Relaxed structures: R-3m BaTiF6(01-12) on R-3c Al2O3(01-12)

2 cells of BaTiF6(01-12) on 3 of Al2O3(01-12), with [01-1-1] along [2-1-10]; the film is strained by +4.4% and −2.5% in the plane and +0.2% along its normal. The learned potential PET-MAD placed the film on the substrate, for up to three pairs of terminations. DFT then relaxed up to 6 Å on each side of the interface, with the rest of the substrate held and the rest of the film rigid, and the same atoms of each slab alone.

The interface (60 Al, 12 Ba, 72 F, 90 O and 12 Ti atoms), relaxed in r2SCAN+rVV10:
246
Lattice="4.7491 0 0 0 15.3436 0 0 0 50.4" pbc="T T F"
O 3.141 1.017 7.197
O 3.983 3.575 7.199
O 3.141 6.132 7.197
O 3.983 8.689 7.199
O 3.141 11.246 7.197
O 3.983 13.803 7.199
Al 4.614 0.123 7.606
Al 2.51 2.68 7.606
Al 4.614 5.237 7.606
Al 2.51 7.795 7.606
Al 4.614 10.352 7.606
Al 2.51 12.909 7.606
O 0.93 1.597 8.112
O 1.445 4.154 8.112
O 0.93 6.712 8.112
O 1.445 9.268 8.112
O 0.93 11.826 8.112
O 1.445 14.383 8.112
Al 2.357 0.474 8.887
Al 0.019 3.032 8.888
Al 2.357 5.589 8.887
Al 0.019 8.146 8.888
Al 2.357 10.703 8.887
Al 0.019 13.261 8.888
O 3.11 2.291 9.336
O 4.014 4.849 9.337
O 3.11 7.406 9.336
O 4.014 9.964 9.337
O 3.11 12.521 9.336
O 4.014 15.078 9.337
O 1.638 0.562 10.613
O 0.736 3.118 10.613
O 1.638 5.676 10.613
O 0.736 8.232 10.613
O 1.638 10.791 10.613
O 0.736 13.347 10.613
Al 2.376 2.348 10.999
Al 4.748 4.905 11
Al 2.376 7.463 10.999
Al 4.748 10.02 11
Al 2.376 12.577 10.999
Al 4.748 15.134 11
O 3.829 1.233 11.707
O 3.295 3.791 11.707
O 3.829 6.348 11.707
O 3.295 8.905 11.707
O 3.829 11.462 11.707
O 3.295 14.02 11.707
Al 2.375 0.119 12.415
Al 0 2.676 12.415
Al 2.375 5.233 12.415
Al 0 7.79 12.415
Al 2.375 10.348 12.415
Al 0 12.905 12.415
O 1.647 1.909 12.77
O 0.727 4.466 12.77
O 1.647 7.023 12.77
O 0.727 9.58 12.77
O 1.647 12.138 12.77
O 0.727 14.695 12.77
O 3.102 0.206 14.115
O 4.022 2.763 14.115
O 3.102 5.32 14.115
O 4.022 7.878 14.115
O 3.102 10.435 14.115
O 4.022 12.992 14.115
Al 2.375 1.996 14.471
Al 0 4.553 14.471
Al 2.375 7.11 14.471
Al 0 9.668 14.471
Al 2.375 12.225 14.471
Al 0 14.782 14.471
O 0.92 0.881 15.179
O 1.454 3.438 15.179
O 0.92 5.996 15.179
O 1.454 8.553 15.179
O 0.92 11.11 15.179
O 1.454 13.667 15.179
Al 0 2.323 15.887
Al 2.375 4.881 15.887
Al 0 7.438 15.887
Al 2.375 9.995 15.887
Al 0 12.552 15.887
Al 2.375 15.11 15.887
O 3.102 1.556 16.242
O 4.022 4.114 16.242
O 3.102 6.671 16.242
O 4.022 9.228 16.242
O 3.102 11.785 16.242
O 4.022 14.343 16.242
O 0.727 2.411 17.587
O 1.647 4.968 17.587
O 0.727 7.525 17.587
O 1.647 10.082 17.587
O 0.727 12.64 17.587
O 1.647 15.197 17.587
Al 2.375 1.643 17.942
Al 0 4.201 17.942
Al 2.375 6.758 17.942
Al 0 9.315 17.942
Al 2.375 11.873 17.942
Al 0 14.43 17.942
O 3.828 0.524 18.634
O 3.292 3.088 18.629
O 3.828 5.646 18.649
O 3.298 8.2 18.645
O 3.83 10.755 18.637
O 3.296 13.31 18.649
Al 0.002 1.972 19.325
Al 2.374 9.642 19.337
Al 2.373 4.527 19.36
Al 4.745 7.08 19.377
Al 0.001 12.193 19.361
Al 2.377 14.752 19.357
O 1.639 1.196 19.719
O 0.727 3.759 19.729
O 1.641 6.32 19.747
O 0.739 8.874 19.743
O 1.646 11.421 19.739
O 0.735 13.979 19.739
O 4 2.025 20.973
O 3.094 4.576 21.032
O 3.122 9.711 21.01
O 4.034 12.228 21.042
O 3.117 14.834 21.038
O 4.006 7.183 21.069
Al 2.367 1.273 21.422
Al 0.003 3.883 21.447
Al 2.376 11.546 21.449
Al 2.355 6.373 21.487
Al 0.011 8.928 21.453
Al 0.025 14.048 21.466
O 0.958 0.178 22.19
O 1.452 2.699 22.177
O 0.906 5.286 22.195
O 1.412 7.849 22.238
O 0.924 10.372 22.241
O 1.471 12.94 22.194
Al 4.667 1.645 22.614
Al 2.458 9.302 22.639
Al 2.467 4.191 22.836
Al 2.503 14.42 22.814
Al 4.63 6.734 22.898
Al 4.667 11.883 22.861
O 4 3.268 23.15
O 3.105 5.877 23.139
O 4.019 13.558 23.116
O 3.2 0.795 23.205
O 3.131 10.945 23.225
O 3.915 8.465 23.272
F 1.816 14.296 24.488
F 1.801 4.01 24.552
F 0.534 6.549 24.642
F 0.462 11.846 24.757
Ba 3.244 1.803 25.743
Ba 3.557 9.769 25.702
F 4.377 4.266 25.827
F 4.346 14.519 25.787
Ti 1.152 5.265 25.906
Ti 0.997 13.383 25.898
F 2.547 6.452 26.227
F 2.487 12.216 26.247
F 1.921 14.594 26.928
F 2.027 4.03 26.982
F 0.972 1.667 27.069
F 1.167 9.493 27.111
F 0.463 5.943 27.495
F 0.317 12.698 27.471
F 3.981 8.125 28.217
F 3.903 10.642 28.338
F 3.958 0.383 28.359
F 4.07 3.083 28.404
Ti 0.421 1.683 28.905
Ba 2.902 5.577 28.924
Ti 0.41 9.381 28.893
Ba 2.841 13.199 28.959
F 1.583 0.358 29.532
F 1.676 2.906 29.546
F 1.602 8.083 29.483
F 1.558 10.699 29.528
F 0.556 5.52 30.318
F 0.556 13.191 30.318
F 4.441 1.682 30.638
F 4.441 9.354 30.638
F 3.356 4.231 31.406
F 3.356 6.808 31.407
F 3.356 11.903 31.406
F 3.356 14.48 31.407
Ba 2.172 1.683 32.044
Ti 4.546 5.519 32.045
Ba 2.172 9.354 32.044
Ti 4.546 13.191 32.045
F 0.988 4.234 32.684
F 0.991 6.802 32.685
F 0.988 11.906 32.684
F 0.991 14.474 32.685
F 4.65 1.684 33.45
F 4.65 9.356 33.45
F 3.786 5.518 33.771
F 3.786 13.19 33.771
F 2.701 0.395 34.538
F 2.701 2.972 34.54
F 2.701 8.067 34.538
F 2.701 10.644 34.54
Ti 3.89 1.683 35.177
Ba 1.517 5.518 35.177
Ti 3.89 9.355 35.177
Ba 1.517 13.19 35.177
F 0.333 0.398 35.817
F 0.336 2.966 35.818
F 0.333 8.07 35.817
F 0.336 10.638 35.818
F 3.995 5.52 36.583
F 3.995 13.191 36.583
F 3.131 1.682 36.904
F 3.131 9.354 36.904
F 2.045 4.219 37.688
F 2.041 6.814 37.69
F 2.045 11.891 37.688
F 2.041 14.486 37.69
Ti 3.222 5.518 38.275
Ti 3.222 13.19 38.275
Ba 0.868 1.682 38.438
Ba 0.868 9.354 38.438
F 4.407 4.229 38.931
F 4.403 6.808 38.936
F 4.407 11.9 38.931
F 4.403 14.48 38.936
F 3.342 1.687 39.819
F 3.342 9.358 39.819
F 2.506 5.515 40.062
F 2.506 13.187 40.062
F 1.381 0.381 40.84
F 1.377 2.983 40.844
F 1.381 8.053 40.84
F 1.377 10.655 40.844
Ba 0.208 5.508 41.262
Ba 0.208 13.18 41.262
Ti 2.584 1.682 41.608
Ti 2.584 9.354 41.608
F 3.649 0.214 42.065
F 3.648 3.152 42.068
F 3.649 7.886 42.065
F 3.648 10.824 42.068
F 1.718 1.685 43.161
F 1.718 9.357 43.161

The strained slab of R-3m BaTiF6(01-12) alone (12 Ba, 72 F and 12 Ti atoms), relaxed in r2SCAN+rVV10:
96
Lattice="4.7491 0 0 0 15.3436 0 0 0 33.6" pbc="T T F"
F 1.972 5.532 7.27
F 1.972 13.204 7.27
F 0.044 4.057 8.381
F 0.045 7.001 8.386
F 0.044 11.729 8.381
F 0.045 14.672 8.386
Ti 1.108 5.527 8.829
Ti 1.108 13.198 8.829
Ba 3.471 1.686 9.151
Ba 3.471 9.358 9.151
F 2.322 4.227 9.589
F 2.323 6.823 9.594
F 2.322 11.899 9.589
F 2.323 14.495 9.594
F 1.173 1.688 10.349
F 1.173 9.359 10.349
F 0.365 5.526 10.623
F 0.365 13.198 10.623
F 4.021 0.401 11.478
F 4.021 2.975 11.478
F 4.021 8.073 11.478
F 4.021 10.646 11.478
Ba 2.827 5.523 11.987
Ba 2.827 13.195 11.987
Ti 0.462 1.687 12.134
Ti 0.462 9.359 12.134
F 1.64 0.389 12.718
F 1.64 2.985 12.719
F 1.64 8.061 12.718
F 1.64 10.656 12.719
F 0.559 5.523 13.506
F 0.559 13.195 13.506
F 4.444 1.686 13.827
F 4.444 9.358 13.827
F 3.359 4.234 14.594
F 3.359 6.812 14.595
F 3.359 11.906 14.594
F 3.359 14.483 14.595
Ba 2.174 1.686 15.233
Ti 4.548 5.523 15.233
Ba 2.174 9.358 15.233
Ti 4.548 13.194 15.233
F 0.99 4.237 15.873
F 0.994 6.805 15.874
F 0.99 11.909 15.873
F 0.994 14.477 15.874
F 4.653 1.687 16.639
F 4.653 9.359 16.639
F 3.789 5.522 16.959
F 3.789 13.193 16.959
F 2.704 0.399 17.726
F 2.704 2.976 17.728
F 2.704 8.07 17.726
F 2.704 10.648 17.728
Ti 3.893 1.687 18.365
Ba 1.519 5.522 18.365
Ti 3.893 9.359 18.365
Ba 1.519 13.194 18.365
F 0.335 0.402 19.005
F 0.338 2.969 19.006
F 0.335 8.073 19.005
F 0.338 10.641 19.006
F 3.998 5.523 19.771
F 3.998 13.195 19.771
F 3.133 1.686 20.092
F 3.133 9.358 20.092
F 2.047 4.223 20.876
F 2.043 6.818 20.879
F 2.047 11.894 20.876
F 2.043 14.489 20.879
Ti 3.224 5.521 21.463
Ti 3.224 13.193 21.463
Ba 0.871 1.685 21.626
Ba 0.871 9.357 21.626
F 4.41 4.232 22.12
F 4.405 6.812 22.124
F 4.41 11.904 22.12
F 4.405 14.484 22.124
F 3.345 1.69 23.008
F 3.345 9.362 23.008
F 2.509 5.518 23.251
F 2.509 13.19 23.251
F 1.384 0.385 24.028
F 1.379 2.986 24.032
F 1.384 8.056 24.028
F 1.379 10.658 24.032
Ba 0.211 5.512 24.451
Ba 0.211 13.183 24.451
Ti 2.587 1.685 24.796
Ti 2.587 9.357 24.796
F 3.651 0.218 25.253
F 3.651 3.156 25.256
F 3.651 7.89 25.253
F 3.651 10.827 25.256
F 1.721 1.688 26.349
F 1.721 9.36 26.349
